Relaxed structures: amorphous SiO2/HfO2 with an oxide layer of 75% Pa and 25% Li

Each slab has the added oxide between SiO2 below and HfO2 above. Learned potentials melted, quenched and relaxed it. DFT then relaxed only its middle, for up to 12 steps.

A slab (Hf24Li2O112Pa6Si24), relaxed in r2SCAN:
168
Lattice="10.5 0 0 0 10.5 0 0 0 30" pbc="T T F"
O 8.882 0.385 5.386
O 0.942 1.291 5.48
O 3.593 0.827 5.614
O 0.524 9.231 5.609
O 6.196 0.616 5.699
O 0.556 6.672 5.841
Si 10.387 0.167 5.966
O 2.601 3.229 6.122
Si 7.65 1.052 6.232
Si 2.325 1.642 6.223
O 7.774 2.646 6.179
O 9.667 4.363 6.338
O 2.803 8.039 6.346
O 5.389 7.23 6.529
Si 1.197 8.036 6.462
Si 4.857 0.524 6.597
O 7.023 5.058 6.602
O 4.294 5.002 6.933
Si 0.125 5.529 6.907
Si 8.195 3.984 6.959
Si 5.708 5.776 7.19
Si 4.173 8.086 7.206
Si 2.924 4.26 7.337
O 4.696 9.592 7.298
O 10.269 0.291 7.577
O 1.544 5.079 7.567
O 7.701 0.554 7.784
O 2.305 1.253 7.826
O 4.858 1.587 7.855
O 9.619 6.216 8.001
O 0.794 8.129 8.059
O 8.791 8.791 8.481
Si 8.999 10.402 8.487
O 8.339 3.732 8.555
Si 3.509 1.893 8.732
O 3.242 3.494 8.742
O 3.883 7.493 8.7
Si 9.894 7.629 8.738
O 5.988 5.991 8.778
Si 4.885 6.715 9.753
O 8.809 0.425 10.004
Si 8.74 3.963 10.098
O 3.703 1.233 10.166
O 10.353 4.02 10.195
O 10.265 7.35 10.272
O 4.054 5.655 10.69
O 5.558 7.718 10.844
O 8.097 2.764 10.946
O 8.229 5.306 10.866
O 6.237 0.949 11
O 2.319 3.716 10.985
Si 7.855 1.175 11.107
Si 4.772 1.534 11.354
Si 0.791 3.462 11.393
O 0.523 1.871 11.489
O 4.848 3.174 11.493
Si 3.686 4.301 11.543
Si 10.423 7.847 11.794
O 10.405 9.447 11.88
Si 8.248 5.801 12.407
Li 2.967 6.753 12.386
Si 5.831 7.593 12.46
O 8.38 0.741 12.568
O 4.106 0.841 12.642
O 9.112 7.185 12.563
O 1.233 7.375 12.626
O 0.575 4.179 12.815
O 6.695 6.194 12.752
Pa 10.465 0.684 13.124
O 3.387 4.779 13.085
O 6.684 8.794 13.081
O 4.544 7.139 13.302
O 8.606 4.784 13.595
Si 3.085 0.859 13.914
O 2.108 2.163 13.913
O 1.962 10.167 13.868
Hf 1.741 4.089 14.447
O 9.806 9.558 14.543
O 5.572 3.395 14.69
Pa 5.091 5.347 14.739
O 9.727 1.722 14.841
Pa 1.092 8.049 14.868
Pa 7.853 8.889 14.937
O 0.932 5.954 15.044
O 4.049 0.874 15.188
O 3.185 8.044 15.313
O 9.124 7.243 15.55
O 7.477 0.619 15.689
Pa 9.127 5.02 15.664
O 3.292 4.589 15.755
O 0.305 3.828 15.934
O 6.998 5.527 15.885
O 6.372 8.093 15.914
Hf 5.618 1.649 16.036
Si 8.807 1.545 16.149
O 8.01 2.975 16.442
O 4.813 6.355 16.784
O 1.245 8.436 16.794
Li 1.516 5.005 17.018
O 5.323 0.094 17.295
Pa 3.506 8.465 17.311
O 5.246 3.073 17.404
O 9.533 0.979 17.456
Hf 6.694 6.823 17.728
Hf 4.019 4.748 17.916
O 8.563 5.232 17.877
O 2.588 6.405 18.007
O 7.905 8.671 17.988
O 2.726 10.231 17.97
O 2.34 3.627 18.093
Hf 7.101 3.517 18.273
O 5.413 8.219 18.6
O 7.214 1.543 18.715
O 5.943 5.165 18.677
Hf 6.438 10.06 18.792
O 10.179 3.215 19.169
O 0.066 6.918 19.368
Hf 9.546 1.241 19.486
O 0.131 9.839 19.465
Hf 9.211 8.401 19.563
Hf 9.515 5.051 19.77
Hf 2.139 10.399 19.829
O 3.404 1.559 19.94
Hf 1.846 3.181 19.922
O 3.531 5.003 19.939
Hf 2.041 6.551 19.923
O 2.958 8.443 19.891
O 7.888 6.786 19.951
O 7.848 3.72 20.107
O 8.088 10.15 20.106
O 0.905 1.45 20.349
O 0.966 4.925 20.534
O 5.529 10.2 20.822
O 5.456 3.252 21.198
O 5.425 6.779 21.254
O 8.888 1.557 21.604
Hf 4.426 1.571 21.692
O 8.931 5.144 21.71
O 8.96 8.432 21.652
Hf 4.437 8.472 21.73
O 2.998 3.257 21.794
Hf 4.535 4.995 21.778
O 3.001 6.781 21.793
O 3.073 10.229 21.78
Hf 7.401 3.268 22.039
Hf 7.4 6.771 22.038
Hf 7.401 10.269 22.041
O 6.511 1.519 22.664
O 0.486 3.259 22.695
O 6.512 5.019 22.656
O 0.485 6.764 22.698
O 6.51 8.519 22.665
O 0.485 10.263 22.706
Hf 9.922 1.517 23.411
Hf 9.924 5.017 23.398
Hf 9.923 8.517 23.407
O 3.563 1.515 23.584
Hf 2.236 3.264 23.631
O 3.565 5.019 23.583
Hf 2.237 6.765 23.633
O 3.567 8.517 23.595
Hf 2.238 10.263 23.637
O 8.709 3.267 23.758
O 8.707 6.761 23.753
O 8.706 10.263 23.764
O 1.197 1.517 24.48
O 1.198 5.012 24.471
O 1.196 8.511 24.478

A slab (Hf24Li2O112Pa6Si24), relaxed in r2SCAN:
168
Lattice="10.5 0 0 0 10.5 0 0 0 29" pbc="T T F"
O 8.595 2.858 5.114
O 0.786 3.398 5.29
O 10.207 0.818 5.378
O 5.875 2.416 5.435
O 2.65 5.409 5.452
O 3.262 2.797 5.589
Si 10.053 2.413 5.716
O 3.583 8.041 5.662
O 1.741 9.798 5.654
O 4.184 0.282 5.874
Si 7.246 3.088 6.015
Si 2.167 3.931 5.993
Si 4.482 1.883 6.119
O 9.866 8.601 6.072
O 5.073 6.066 6.226
Si 3.209 9.513 6.25
Si 0.245 10.005 6.188
O 7.181 4.684 6.298
Si 3.532 6.531 6.266
O 7.477 7.368 6.264
Si 6.567 6.095 6.801
Si 8.673 8.107 7.096
O 10.048 2.59 7.326
O 7.49 2.323 7.424
O 2.063 4.099 7.628
O 4.572 2.184 7.709
O 2.935 6.519 7.787
O 0.291 10.341 7.779
O 3.147 9.309 7.852
O 8.343 9.506 7.891
Si 8.811 2.454 8.346
O 6.499 6.269 8.422
O 8.938 7.068 8.365
Si 2.335 5.307 8.699
Si 9.527 10.202 8.788
O 4.989 0.042 9.207
Si 4.987 1.66 9.177
O 0.744 5.571 9.223
O 8.995 1.151 9.317
Si 3.689 9.574 9.336
O 9.165 3.652 9.372
Si 7.718 6.738 9.441
O 6.36 2.15 9.858
O 3.192 4.996 10.003
Si 9.988 4.958 10.034
O 4.061 8.17 10.029
O 3.745 2.26 10.057
O 9.854 9.313 10.093
O 1.071 2.083 10.184
O 2.599 10.392 10.233
O 8.649 5.832 10.414
O 7.079 7.771 10.5
Si 2.447 1.448 10.685
O 5.886 4.378 11.057
Si 6.511 2.884 11.344
Hf 9.967 2.343 11.394
O 10.36 4.385 11.477
Si 4.175 7.927 11.637
Si 9.692 9.567 11.702
O 8.038 2.759 11.798
Pa 3.913 4.205 11.877
Si 6.942 8.421 11.998
O 10.222 0.499 12.074
O 2.671 8.179 12.136
O 5.398 8.941 12.11
O 8.107 9.541 12.084
O 2.721 1.805 12.239
O 4.661 6.467 12.15
O 5.427 2.381 12.418
Li 8.726 5.076 12.649
O 0.03 8.457 12.566
O 2.076 4.642 12.916
O 0.39 2.602 13.192
Si 1.549 8.563 13.22
O 7.219 7.507 13.329
Si 0.768 4.118 13.768
O 1.897 10.018 13.778
O 4.56 4.625 13.933
O 7.239 4.847 13.95
Hf 1.986 1.44 14.121
Hf 5.685 6.32 14.123
Li 5.536 1.917 14.222
O 9.977 4.969 14.181
O 1.539 7.471 14.426
O 4.225 7.622 14.697
O 3.744 2.094 14.807
O 1.502 3.429 15.118
Si 2.833 7.327 15.461
Pa 8.916 8.133 15.488
O 10.132 9.676 15.51
O 9.38 2.577 15.59
Pa 8.114 4.184 15.682
Pa 3.896 3.945 15.899
O 5.709 5.696 16.048
O 2.881 5.8 15.996
O 6.151 2.958 16.092
O 8.306 6.359 16.062
O 1.636 0.955 16.198
O 7.267 8.99 16.407
O 2.419 8.349 16.668
Hf 0.471 2.675 16.851
Pa 0.977 9.768 17.373
O 2.264 3.595 17.488
O 9.86 4.181 17.543
O 9.994 8.141 17.523
O 4.939 0.806 17.873
O 7.469 0.945 17.866
O 10.265 1.013 17.885
O 5.031 7.93 17.899
O 4.693 4.253 17.996
O 7.326 4.414 18.045
Hf 5.996 6.066 18.058
Hf 6.337 9.694 18.068
Hf 6.261 2.551 18.226
O 7.553 6.966 18.798
O 2.547 9.657 19.011
O 2.446 6.279 19.23
Hf 8.901 0.888 19.407
Pa 2.967 4.257 19.419
Hf 9.018 4.251 19.384
Hf 3.69 7.875 19.391
Hf 9.159 7.887 19.418
O 7.8 9.55 19.432
Hf 3.73 0.797 19.484
O 2.399 2.292 19.648
O 7.722 2.598 19.68
O 10.308 9.635 19.824
O 4.983 2.514 19.882
O 10.209 2.703 19.903
O 10.005 6.054 19.9
O 4.969 6.16 19.858
O 5.008 9.605 19.908
O 3.826 0.852 21.539
O 9.076 0.858 21.533
O 3.822 4.356 21.537
O 9.071 4.358 21.534
O 9.074 7.849 21.536
O 3.825 7.856 21.54
O 1.102 0.851 21.735
O 6.354 0.852 21.726
O 1.1 4.352 21.739
O 6.349 4.352 21.727
O 1.102 7.846 21.738
O 6.351 7.853 21.727
Hf 5.236 2.601 22.017
Hf 10.487 2.601 22.02
Hf 5.235 6.102 22.016
Hf 10.485 6.099 22.026
Hf 5.235 9.603 22.021
Hf 10.489 9.599 22.02
Hf 2.573 0.85 23.124
Hf 7.823 0.852 23.116
Hf 2.574 4.35 23.125
Hf 7.82 4.351 23.118
Hf 2.573 7.848 23.127
Hf 7.82 7.851 23.119
O 3.866 2.601 23.49
O 6.673 2.602 23.544
O 9.114 2.604 23.489
O 3.869 6.102 23.493
O 6.673 6.102 23.542
O 9.115 6.101 23.498
O 1.424 9.598 23.549
O 3.866 9.604 23.496
O 6.674 9.602 23.544
O 9.115 9.605 23.487
O 1.424 2.6 23.551
O 1.426 6.099 23.557

A slab (Hf24Li2O112Pa6Si24), relaxed in r2SCAN:
168
Lattice="10.5 0 0 0 10.5 0 0 0 29" pbc="T T F"
O 2.804 2.815 5.276
O 8.186 3.61 5.257
O 5.684 2.677 5.423
O 4.209 0.537 5.487
O 9.304 6.249 5.514
O 7.726 0.898 5.641
O 0.268 4.088 5.597
O 0.856 7.983 5.699
Si 4.201 2.12 5.849
Si 7.235 2.443 5.932
Si 9.264 4.665 5.931
O 8.827 8.846 5.94
O 6.186 9.282 5.92
O 3.549 8.567 6.007
Si 1.425 3.113 6.168
Si 9.853 7.605 6.25
Si 4.667 9.713 6.308
Si 7.643 9.903 6.333
O 0.707 1.694 6.562
Si 2.077 8.446 6.682
O 1.689 9.894 7.287
O 4.124 2.274 7.455
O 8.797 4.752 7.485
O 7.365 2.613 7.554
O 1.978 3.761 7.553
Si 0.971 0.713 7.844
O 2.145 7.383 7.915
O 10.065 7.369 7.876
O 4.688 10.034 7.896
O 7.71 10.076 7.943
Si 2.926 2.761 8.422
Si 7.881 3.848 8.472
O 10.11 0.345 8.607
O 1.993 1.491 8.852
Si 0.854 7.152 8.88
O 6.211 7.783 8.886
Si 5.114 8.949 9.078
Si 8.664 10.477 9.167
O 6.678 4.513 9.352
O 8.937 3.242 9.577
O 3.761 8.413 9.734
O 1.115 8.552 9.826
O 0.921 5.971 9.935
O 7.762 1.076 9.953
O 3.272 3.052 9.975
O 8.78 9.239 10.2
O 5.114 1.522 10.274
O 5.944 9.674 10.344
Si 2.501 9.035 10.558
O 2.848 0.134 10.732
Si 6.391 0.706 10.717
Si 3.575 1.63 10.833
Pa 7.441 7.765 10.766
O 9.093 6.475 10.878
Si 6.431 4.63 10.993
Si 9.111 3.353 11.199
Si 0.02 5.781 11.313
O 6.251 6.213 11.331
O 10.469 4.173 11.369
O 7.785 4.13 11.705
O 5.254 3.906 11.778
O 2.504 8.343 12.007
O 6.698 0.743 12.264
O 3.496 1.95 12.394
O 9.276 2.215 12.359
O 3.065 5.688 12.657
O 0.422 6.236 12.781
O 7.117 8.643 12.923
Si 3.146 7.286 13.047
O 4.666 7.68 13.34
Pa 3.897 3.876 13.463
Si 7.066 10.21 13.465
Li 3.918 0.681 13.847
Si 9.177 2.658 13.94
O 1.85 3.47 14.011
O 8.456 0.134 14.102
O 9.471 4.237 14.312
O 2.164 7.404 14.377
O 5.767 10.426 14.443
O 7.608 2.652 14.548
Hf 0.983 5.351 14.537
Hf 6.218 7.609 14.7
O 10.237 1.813 14.867
O 4.272 2.391 14.906
O 5.593 5.435 15.112
O 2.529 0.176 15.166
O 7.872 6.396 15.152
O 3.077 5.216 15.352
Hf 7.599 4.425 15.622
O 0.026 8.967 15.622
O 7.401 8.768 15.779
Hf 9.379 0.199 15.905
Hf 6.073 1.401 15.889
Pa 1.816 2.222 15.985
O 0.023 6.295 16.012
O 4.514 7.586 15.972
Si 4.323 5.938 16.086
Pa 2.214 8.806 16.073
O 0.9 4.013 16.319
Hf 9.025 7.691 16.382
O 6.132 3.305 16.667
O 7.772 0.925 16.877
O 0.57 0.793 17.071
O 8.651 4.043 17.232
O 4.929 0.802 17.322
O 2.147 7.353 17.544
O 4.422 5.604 17.653
O 9.194 9.546 17.655
O 2.94 2.853 17.819
Hf 10.341 5.174 17.86
O 8.939 6.683 18.019
O 2.611 9.866 17.981
O 0.113 3.174 18.605
Pa 5.257 3.141 18.716
O 6.22 9.353 18.863
Hf 4.403 10.125 18.941
Hf 7.857 10.311 19.04
O 1.482 5.306 19.102
Hf 3.176 6.453 19.096
O 6.929 1.732 19.173
Hf 8.553 3.109 19.19
O 6.766 4.342 19.192
Pa 0.597 10.195 19.202
Hf 1.904 3.28 19.475
Li 7.877 6.131 19.55
O 9.379 1.161 19.729
O 3.916 8.232 19.727
O 1.499 1.292 19.833
O 4.257 1.424 19.811
O 3.882 4.598 19.822
O 9.305 4.858 19.81
O 9.638 8.818 19.821
O 2.778 3.093 21.411
O 8.029 3.101 21.414
O 2.783 6.599 21.41
O 8.031 6.597 21.415
O 2.781 10.104 21.414
O 8.033 10.098 21.415
O 0.057 3.098 21.61
O 5.307 3.096 21.608
O 0.059 6.597 21.604
O 5.309 6.599 21.611
O 0.059 10.097 21.612
O 5.311 10.098 21.605
Hf 4.192 1.346 21.898
Hf 9.444 1.347 21.898
Hf 4.196 4.847 21.894
Hf 9.443 4.848 21.898
Hf 4.197 8.349 21.896
Hf 9.445 8.347 21.898
Hf 1.53 3.096 22.997
Hf 6.777 3.096 22.998
Hf 1.531 6.596 22.993
Hf 6.781 6.597 23.001
Hf 1.531 10.097 22.999
Hf 6.78 10.097 22.998
O 0.382 1.348 23.425
O 2.824 1.349 23.373
O 5.631 1.347 23.424
O 8.072 1.35 23.369
O 0.384 4.85 23.423
O 2.825 4.846 23.364
O 5.633 4.847 23.422
O 8.074 4.849 23.373
O 0.384 8.345 23.424
O 2.825 8.349 23.365
O 8.075 8.347 23.371
O 5.634 8.351 23.426

A slab (Hf24Li2O112Pa6Si24), relaxed in r2SCAN:
168
Lattice="10.5 0 0 0 10.5 0 0 0 29" pbc="T T F"
O 7.322 1.73 5.221
O 6.641 9.567 5.301
O 9.236 10.458 5.33
O 0.609 8.67 5.446
O 7.77 4.581 5.539
O 7.495 7.1 5.487
O 1.306 0.767 5.69
Si 7.697 0.242 5.774
O 10.034 6.24 5.753
O 2.22 6.694 5.947
O 4.83 7.526 5.889
Si 6.352 8.117 6.033
Si 0.179 10.134 5.984
Si 7.357 3.101 6.128
Si 8.454 5.959 6.129
O 3.028 2.708 6.16
O 4.219 4.967 6.249
Si 0.727 7.261 6.247
Si 3.73 6.478 6.513
O 5.844 3.1 6.745
Si 1.938 1.7 6.862
Si 4.263 3.494 6.916
O 8.655 2.882 7.056
O 7.672 0.173 7.408
O 6.643 8.289 7.616
O 0.143 10.117 7.615
O 0.671 2.4 7.663
O 8.443 6.073 7.762
O 0.541 7.594 7.847
O 2.887 0.908 7.948
O 3.634 6.554 8.111
Si 9.725 2.888 8.244
Si 7.491 9.409 8.416
O 3.903 3.24 8.508
Si 0.024 8.908 8.695
O 10.012 4.357 8.878
O 8.909 8.856 9.026
Si 3.489 1.823 9.192
Si 8.848 5.47 9.196
O 4.333 8.653 9.211
O 9.367 1.826 9.43
Si 4.073 7.081 9.596
O 4.639 0.838 9.757
O 1.017 9.394 9.829
O 6.661 9.718 9.769
O 7.527 4.755 9.863
Si 5.045 9.813 10.055
O 5.37 6.266 10.199
O 9.377 6.496 10.309
O 2.601 2.381 10.428
O 2.981 7.079 10.805
Si 9.467 1.64 11.037
Si 6.457 5.308 11.016
Li 7.708 8.045 11.002
O 9.808 0.041 11.433
Si 0.816 9.839 11.37
O 0.254 2.488 11.627
O 4.766 9.356 11.575
O 8.12 2.148 11.69
O 1.912 0.41 11.837
Si 1.827 2.039 11.799
O 0.967 5.828 11.784
O 5.953 4.087 11.924
O 7.405 6.267 11.973
Si 1.95 7.091 12.063
O 0.949 8.417 12.068
Pa 9.5 5.603 12.425
O 7.219 9.237 12.513
Si 5.718 9.818 12.795
O 5.635 0.915 12.858
O 2.414 2.716 13.146
Pa 6.844 2.599 13.389
O 2.408 7.129 13.612
O 8.596 4.062 13.713
O 9.572 7.427 13.684
Pa 8.863 9.563 13.926
O 0.308 10.351 13.989
O 8.185 0.896 14.104
O 5.192 9.05 14.138
O 0.322 5.195 14.175
Li 3.531 8.234 14.66
Si 2.348 2.608 14.782
O 5.68 3.023 14.997
O 2.973 1.187 15.319
O 0.775 2.402 15.254
Pa 0.68 7.084 15.304
Hf 9.778 3.845 15.444
Si 5.845 9.358 15.649
O 3.14 3.693 15.672
O 7.42 8.898 15.668
O 5.828 0.441 15.772
Hf 0.93 0.185 15.866
O 2.099 8.9 15.94
O 9.97 9.041 15.975
O 8.393 2.653 16.095
O 9.36 5.708 16.188
O 2.015 5.996 16.213
Hf 4.718 1.977 16.433
O 4.796 8.495 16.564
Hf 3.486 5.163 17.293
O 5.405 5.837 17.304
O 9.956 0.594 17.473
O 1.889 0.31 17.619
O 10.222 3.712 17.69
Hf 3.199 9.286 17.728
O 4.38 0.409 17.865
O 6.408 2.114 17.909
O 4.256 3.433 17.902
O 0.068 7.239 17.887
Pa 8.73 9.112 17.899
Hf 8.521 2.215 18.016
Hf 9.111 5.558 18.167
O 6.614 9.11 18.169
O 3.29 7.195 18.313
O 7.857 7.056 18.58
O 7.768 4.108 18.786
Pa 5.613 7.266 18.798
O 7.907 0.455 18.922
O 2.139 5.092 18.865
Hf 5.88 0.336 19.211
Hf 5.778 3.663 19.233
Hf 0.806 0.391 19.312
Hf 0.92 3.568 19.41
Hf 1.39 7.052 19.355
O 1.893 9.032 19.368
O 1.981 1.988 19.546
O 4.709 9.07 19.742
O 9.811 9.215 19.696
O 9.904 2.056 19.767
O 4.881 5.44 19.805
O 10.263 5.504 19.831
O 4.981 2.002 19.954
O 5.983 0.257 21.444
O 5.981 3.759 21.444
O 0.735 7.26 21.45
O 5.982 7.256 21.442
O 0.734 0.256 21.454
O 0.733 3.754 21.451
O 3.455 0.26 21.637
O 8.708 0.257 21.644
O 3.452 3.757 21.636
O 8.707 3.759 21.644
O 3.457 7.258 21.644
O 8.705 7.26 21.639
Hf 4.572 2.009 21.923
Hf 9.824 2.008 21.936
Hf 4.569 5.507 21.926
Hf 9.82 5.511 21.929
Hf 4.572 9.009 21.924
Hf 9.824 9.008 21.935
Hf 1.99 0.257 23.035
Hf 7.236 0.256 23.03
Hf 1.986 3.756 23.034
Hf 7.233 3.757 23.03
Hf 1.986 7.257 23.035
Hf 7.233 7.257 23.029
O 0.691 2.009 23.412
O 5.94 2.01 23.397
O 0.688 5.512 23.402
O 5.936 5.508 23.401
O 0.694 9.007 23.41
O 5.94 9.008 23.398
O 3.135 2.008 23.453
O 8.38 2.007 23.457
O 3.13 5.503 23.454
O 8.378 5.51 23.453
O 3.136 9.011 23.453
O 8.382 9.005 23.457

A slab (Hf24Li2O112Pa6Si24), relaxed in r2SCAN:
168
Lattice="10.5 0 0 0 10.5 0 0 0 29" pbc="T T F"
O 9.89 1.242 5.239
O 2.17 0.05 5.28
O 4.675 0.869 5.305
O 7.197 1.579 5.482
O 4.207 8.718 5.642
O 5.341 3.475 5.76
Si 0.76 0.581 5.933
Si 3.661 10.243 5.91
Si 5.706 1.906 6.025
O 4.379 6.017 6.019
O 2.787 3.875 6.122
Si 8.631 1.666 6.233
Si 4.265 4.461 6.474
Si 4.683 7.5 6.632
O 0.191 9.733 6.639
O 8.65 3.185 6.822
O 0.354 4.46 6.79
O 1.183 1.843 6.858
O 6.298 7.531 6.894
Si 1.56 3.396 7.069
O 8.454 5.859 7.197
Si 9.352 4.511 7.425
O 8.646 0.603 7.475
O 3.704 10.429 7.535
O 5.608 1.663 7.642
Si 7.62 7.162 7.781
O 8.622 8.437 7.778
Si 9.533 9.768 7.782
O 3.813 7.754 7.988
O 4.452 4.374 8.099
Si 4.726 0.668 8.565
O 2.054 3.38 8.614
O 1.53 8.641 8.832
O 9.582 4.357 9.022
O 2.495 5.959 9.041
Si 2.693 7.58 9.149
Si 3.91 5.213 9.344
O 7.392 6.628 9.267
O 9.928 9.913 9.328
O 3.739 1.534 9.579
O 5.577 10.245 9.571
Si 2.882 2.847 9.905
O 4.927 6.31 9.878
Si 0.666 9.256 10.106
O 7.478 3.347 10.347
Si 9.169 3.503 10.345
O 3.84 4.057 10.446
Si 6.348 6.726 10.452
O 10.074 2.251 10.662
O 2.828 7.789 10.777
O 6.372 8.195 10.981
Si 6.081 9.758 11.037
O 1.303 10.452 10.975
O 0.327 7.959 11.053
O 2.011 2.884 11.33
O 7.477 10.424 11.466
Si 7.405 4.245 11.717
O 6.722 5.745 11.68
O 9.031 4.435 11.756
Si 1.631 7.33 11.842
O 1.539 5.679 11.935
Hf 0.65 1.347 12.211
O 4.956 9.819 12.229
Si 1.97 4.201 12.453
O 4.198 7.158 12.749
O 9.434 0.858 12.949
O 6.478 3.669 12.894
Si 8.209 10.334 12.944
O 3.388 4.306 13.227
O 1.647 8.041 13.295
Si 4.742 8.598 13.313
O 0.977 3.424 13.502
O 8.69 8.895 13.494
O 1.53 0.217 13.74
O 7.033 0.371 13.923
Pa 5.205 5.707 13.96
O 6.076 7.943 13.994
Si 2.031 9.279 14.314
O 3.687 9.144 14.436
Pa 6.093 2.121 14.481
O 8.451 3.07 14.755
O 3.859 1.884 14.859
O 9.225 6.061 14.995
O 5.198 3.921 15.215
O 3.784 5.949 15.327
Pa 8.07 7.777 15.27
Pa 2.909 3.563 15.435
Li 0.74 0.546 15.587
Pa 9.879 4.055 15.566
O 6.655 6.084 15.694
O 1.417 9.172 15.815
O 1.1 2.366 16.029
O 1.21 5.096 15.951
O 7.008 9.155 16.169
O 6.637 1.893 16.309
Li 3.892 7.563 16.322
O 8.147 4.002 17.549
O 2.799 3.737 17.642
O 2.665 7.354 17.733
O 7.992 7.357 17.692
O 0.103 0.35 17.812
O 2.602 0.375 17.83
O 0.152 7.323 17.848
O 5.326 7.441 17.842
O 0.178 3.877 17.938
Pa 6.671 5.579 17.886
O 5.373 0.299 18.046
O 7.882 0.328 18.03
O 5.478 3.76 18.003
Hf 1.443 9.107 17.993
Hf 1.421 5.682 18.066
Hf 1.39 2.027 18.159
Hf 6.684 9.162 18.221
Hf 6.645 1.957 18.284
Hf 3.938 0.328 19.428
Hf 9.316 0.326 19.407
Hf 4.029 3.817 19.432
Hf 9.284 3.895 19.407
Hf 4.001 7.357 19.408
Hf 9.322 7.357 19.395
O 2.868 5.546 19.504
O 2.847 2.139 19.627
O 8.158 2.219 19.617
O 8.124 5.613 19.574
O 2.837 9.066 19.554
O 8.142 9.011 19.665
O 0.159 2.066 19.829
O 0.187 5.625 19.821
O 5.38 5.628 19.818
O 0.174 9.102 19.774
O 5.354 2.075 19.912
O 5.368 9.039 19.892
O 4.248 0.347 21.531
O 9.498 0.344 21.524
O 4.257 3.84 21.53
O 9.508 3.834 21.526
O 4.25 7.349 21.534
O 9.502 7.344 21.526
O 1.526 0.345 21.725
O 6.776 0.343 21.726
O 1.536 3.841 21.718
O 6.785 3.842 21.718
O 1.528 7.343 21.725
O 6.777 7.345 21.727
Hf 0.414 2.093 22.01
Hf 5.664 2.094 22.013
Hf 0.419 5.589 22.009
Hf 5.668 5.591 22.014
Hf 0.413 9.094 22.011
Hf 5.661 9.095 22.019
Hf 2.997 0.345 23.115
Hf 8.249 0.342 23.111
Hf 3.001 3.841 23.112
Hf 8.252 3.839 23.109
Hf 2.999 7.344 23.116
Hf 8.252 7.341 23.111
O 1.85 2.097 23.54
O 4.292 2.094 23.487
O 7.102 2.095 23.539
O 9.542 2.088 23.484
O 1.855 5.591 23.538
O 4.296 5.593 23.483
O 7.108 5.59 23.539
O 9.547 5.588 23.477
O 1.85 9.094 23.538
O 4.291 9.099 23.491
O 7.103 9.093 23.541
O 9.543 9.094 23.481
